Relaxed structures from a DFT study of F2 adsorbed on bare monoclinic ZrO2(-111)

They can include metastable forms and reference structures, such as a clean host or a free molecule. Learned potentials proposed many of the starting structures, and made any amorphous part.

A slab (2 F, 72 O and 36 Zr atoms), relaxed in r2SCAN+rVV10 with the first 36 atoms held:
110
Lattice="11.9703 0 0 -4.9808 11.1149 0 0 0 26" pbc="T T F"
O 8.003 3.232 5
O 2.352 6.937 5
O -3.298 10.642 5
O 10.682 0.442 5.446
O 5.032 4.147 5.446
O -0.619 7.852 5.446
O 4.436 0.532 5.537
O -1.214 4.237 5.537
O 5.106 7.942 5.537
O 8.232 0.659 5.926
Zr 9.528 2.347 5.899
O 2.582 4.364 5.926
Zr 3.877 6.052 5.899
O -3.069 8.069 5.926
Zr -1.773 9.757 5.899
O 1.8 2.027 6.142
O 8.12 5.732 6.142
O 2.47 9.437 6.142
Zr 3.832 2.599 6.155
Zr -1.819 6.304 6.155
Zr 4.501 10.009 6.155
Zr 6.307 0.128 6.431
Zr 0.589 0.353 6.428
Zr 0.657 3.833 6.431
Zr 6.909 4.058 6.428
Zr 6.976 7.538 6.431
Zr 1.258 7.763 6.428
O 5.876 2.143 6.948
O 0.226 5.848 6.948
O 6.546 9.553 6.948
O -0.562 2.257 7.149
O 5.758 5.962 7.149
O 0.108 9.667 7.149
O 8.593 3.098 7.498
O 2.943 6.803 7.498
O -2.708 10.508 7.498
O 3.76 2.936 8.147
O -1.87 6.674 8.134
O 4.444 10.371 8.139
O 6.693 0.208 8.515
O 1.049 3.926 8.526
O 7.351 7.628 8.502
O 0.254 0.314 8.741
O 6.565 3.997 8.695
O 0.908 7.705 8.742
Zr 5.542 2.061 9.036
Zr 6.2 9.474 9.041
Zr -0.104 5.771 9.06
O 4.251 0.461 9.211
O -1.403 4.175 9.183
O 4.919 7.882 9.215
Zr -0.283 2.298 9.291
Zr 6.017 5.968 9.253
Zr 0.389 9.684 9.299
Zr 8.605 3.631 9.512
O 4.035 5.427 9.476
Zr 2.955 7.296 9.524
Zr -2.678 11.016 9.515
O 9.744 1.73 9.628
O -1.564 9.123 9.629
Zr 8.442 0.132 9.76
Zr 2.792 3.856 9.798
Zr -2.877 7.509 9.752
O 8.095 5.625 10.045
O 1.78 1.9 10.122
O 2.464 9.287 10.094
O 7.3 1.997 10.294
O -4.013 9.381 10.3
O 1.632 5.701 10.352
O 4.573 2.935 10.653
O -1.151 6.587 10.665
O 5.251 10.381 10.656
O -0.234 2.859 11.319
O 5.847 5.195 11.301
O 0.429 10.202 11.305
O 6.061 6.659 11.353
O 8.87 3.659 11.648
O 3.388 7.271 11.67
O -2.402 11.038 11.662
O 8.131 0.046 11.864
O 2.532 3.841 11.936
O -3.229 7.439 11.888
Zr 1.461 1.877 12.385
Zr 7.746 2.072 12.395
O 0.824 7.616 12.366
Zr 2.09 9.256 12.408
Zr -3.631 9.47 12.362
Zr 7.684 5.524 12.475
Zr 1.995 5.846 12.503
Zr 4.661 3.186 12.627
Zr -1.187 7.017 12.624
Zr 5.199 10.761 12.624
O 0.25 0.173 12.701
O 5.772 1.437 12.691
O 6.372 8.925 12.829
Zr -1.182 3.571 12.918
Zr -0.539 10.933 12.876
O 0.11 5.31 12.975
O 6.7 3.688 13.144
Zr 4.968 7.413 13.126
O 3.361 1.737 13.345
O 9.627 1.683 13.253
O -1.764 9.052 13.255
F 4.12 5.131 13.38
O -2.366 5.43 13.365
O 3.99 9.289 13.424
O 0.364 2.706 13.805
O 6.535 6.409 13.838
O 0.974 10.034 13.814
F 2.86 6.991 14.097

A slab (2 F, 72 O and 36 Zr atoms), relaxed in r2SCAN+rVV10 with the first 36 atoms held:
110
Lattice="11.9703 0 0 -4.9808 11.1149 0 0 0 26" pbc="T T F"
O 8.003 3.232 5
O 2.352 6.937 5
O -3.298 10.642 5
O 10.682 0.442 5.446
O 5.032 4.147 5.446
O -0.619 7.852 5.446
O 4.436 0.532 5.537
O -1.214 4.237 5.537
O 5.106 7.942 5.537
O 8.232 0.659 5.926
Zr 9.528 2.347 5.899
O 2.582 4.364 5.926
Zr 3.877 6.052 5.899
O -3.069 8.069 5.926
Zr -1.773 9.757 5.899
O 1.8 2.027 6.142
O 8.12 5.732 6.142
O 2.47 9.437 6.142
Zr 3.832 2.599 6.155
Zr -1.819 6.304 6.155
Zr 4.501 10.009 6.155
Zr 6.307 0.128 6.431
Zr 0.589 0.353 6.428
Zr 0.657 3.833 6.431
Zr 6.909 4.058 6.428
Zr 6.976 7.538 6.431
Zr 1.258 7.763 6.428
O 5.876 2.143 6.948
O 0.226 5.848 6.948
O 6.546 9.553 6.948
O -0.562 2.257 7.149
O 5.758 5.962 7.149
O 0.108 9.667 7.149
O 8.593 3.098 7.498
O 2.943 6.803 7.498
O -2.708 10.508 7.498
O 3.793 2.984 8.129
O 4.441 10.36 8.134
O -1.885 6.684 8.153
O 6.69 0.214 8.504
O 1.043 3.91 8.512
O 7.38 7.626 8.52
O 6.583 4.034 8.747
O 0.909 7.723 8.731
O 0.244 0.287 8.751
Zr 5.545 2.077 9.043
Zr 6.21 9.463 9.042
Zr -0.132 5.784 9.079
O 4.238 0.489 9.17
O -1.402 4.162 9.178
O 4.913 7.883 9.162
Zr -0.274 2.282 9.281
Zr 6.061 6.024 9.296
Zr 0.391 9.706 9.279
Zr 8.626 3.618 9.515
Zr 2.966 7.323 9.503
Zr -2.675 11.014 9.513
O 9.733 1.708 9.584
O 4.117 5.434 9.636
O -1.555 9.154 9.633
Zr 8.445 0.126 9.742
Zr 2.803 3.843 9.729
Zr -2.772 7.509 9.851
O 1.806 1.888 10.052
O 2.426 9.303 10.08
O 8.106 5.629 10.153
O 7.286 1.976 10.28
O 1.669 5.697 10.26
O -4.019 9.36 10.321
O 4.563 2.925 10.668
O -1.106 6.592 10.683
O 5.192 10.313 10.672
O -0.254 2.751 11.29
O 6.104 6.648 11.306
O 0.425 10.321 11.279
O 8.934 3.581 11.602
O 3.261 7.354 11.636
O -2.41 11.063 11.704
O 2.463 3.781 11.824
O 8.081 0.076 11.853
O -3.012 7.576 12.095
Zr 1.444 1.856 12.348
Zr 7.695 2.099 12.345
Zr 2.03 5.783 12.329
Zr 7.754 5.591 12.406
Zr 2.04 9.251 12.356
Zr -3.803 9.534 12.353
O 0.124 0.214 12.533
O 6.55 3.942 12.55
Zr 4.506 3.399 12.629
O 0.877 7.555 12.566
Zr 5.09 10.736 12.65
O 0.12 5.113 12.713
Zr 4.529 0.059 12.868
Zr -1.207 3.459 12.905
Zr 5.09 7.28 12.903
O 5.801 1.655 12.983
Zr -1.059 6.775 12.953
O 6.347 9.002 12.984
O 3.91 5.396 13.244
O 9.527 1.649 13.29
O 3.33 1.86 13.33
O 3.894 9.172 13.347
O 9.583 5.244 13.372
O -2.088 9.816 13.652
O 0.35 2.614 13.796
O 6.624 6.392 13.804
O 0.898 10.075 13.771
F -1.768 8.645 14.47
F -0.516 6.693 14.821

A slab (72 O and 36 Zr atoms), relaxed in r2SCAN+rVV10 with the first 36 atoms held:
108
Lattice="11.9703 0 0 -4.9808 11.1149 0 0 0 26" pbc="T T F"
O 8.003 3.232 5
O 2.352 6.937 5
O -3.298 10.642 5
O 10.682 0.442 5.446
O 5.032 4.147 5.446
O -0.619 7.852 5.446
O 4.436 0.532 5.537
O -1.214 4.237 5.537
O 5.106 7.942 5.537
O 8.232 0.659 5.926
Zr 9.528 2.347 5.899
O 2.582 4.364 5.926
Zr 3.877 6.052 5.899
O -3.069 8.069 5.926
Zr -1.773 9.757 5.899
O 1.8 2.027 6.142
O 8.12 5.732 6.142
O 2.47 9.437 6.142
Zr 3.832 2.599 6.155
Zr -1.819 6.304 6.155
Zr 4.501 10.009 6.155
Zr 6.307 0.128 6.431
Zr 0.589 0.353 6.428
Zr 0.657 3.833 6.431
Zr 6.909 4.058 6.428
Zr 6.976 7.538 6.431
Zr 1.258 7.763 6.428
O 5.876 2.143 6.948
O 0.226 5.848 6.948
O 6.546 9.553 6.948
O -0.562 2.257 7.149
O 5.758 5.962 7.149
O 0.108 9.667 7.149
O 8.593 3.098 7.498
O 2.943 6.803 7.498
O -2.708 10.508 7.498
O 3.782 3.016 8.121
O -1.874 6.717 8.139
O 4.483 10.411 8.15
O 6.733 0.194 8.517
O 1.059 3.942 8.506
O 7.373 7.645 8.501
O 0.276 0.347 8.749
O 6.583 4.018 8.679
O 0.934 7.734 8.728
Zr 5.587 2.064 9.033
Zr -0.174 5.788 9.029
O 4.27 0.464 9.089
O -1.417 4.185 9.106
O 4.873 7.898 9.094
Zr 6.233 9.453 9.062
Zr -0.259 2.332 9.299
Zr 0.394 9.701 9.293
Zr 6.026 5.967 9.397
Zr 8.597 3.644 9.492
Zr 2.981 7.331 9.458
Zr -2.651 11.066 9.494
O 4.033 5.479 9.6
O -1.543 9.153 9.638
O 9.807 1.737 9.721
Zr 2.834 3.842 9.741
Zr 8.481 0.145 9.759
Zr -2.895 7.565 9.777
O 1.786 1.971 10.138
O 8.155 5.636 10.065
O 2.525 9.278 10.143
O 7.345 2.016 10.25
O 1.579 5.719 10.278
O -3.955 9.463 10.285
O 4.419 2.743 10.566
O -1.122 6.633 10.694
O 5.273 10.295 10.708
O 6.341 7.216 11.094
O -0.102 3.167 11.276
O 5.978 4.69 11.252
O 0.484 10.287 11.269
O 2.688 0.01 11.617
O 8.921 3.688 11.608
O 8.206 0.139 11.863
O 3.342 7.215 11.913
O -3.192 7.551 11.912
O 2.803 4.084 12.052
Zr 1.784 5.886 12.239
Zr 7.587 5.515 12.307
Zr -3.538 9.605 12.342
Zr 1.58 2.012 12.391
Zr 7.848 2.146 12.4
Zr 4.92 3.32 12.436
Zr 2.133 9.364 12.395
O 0.313 0.383 12.462
O 5.85 1.544 12.504
O 0.818 7.733 12.466
Zr 5.28 10.915 12.636
Zr -1.251 7.11 12.666
Zr 5.295 7.704 12.675
Zr -0.489 11.079 12.836
Zr -1.146 3.681 12.888
O 0.058 5.434 13.12
O 6.585 9.243 13.153
O 3.459 1.827 13.299
O 9.727 1.771 13.266
O 6.874 3.682 13.336
O -2.419 5.485 13.289
O -1.72 9.178 13.272
O 4.054 9.361 13.319
O 6.238 6.325 13.633
O 0.433 2.815 13.773
O 1.056 10.215 13.789
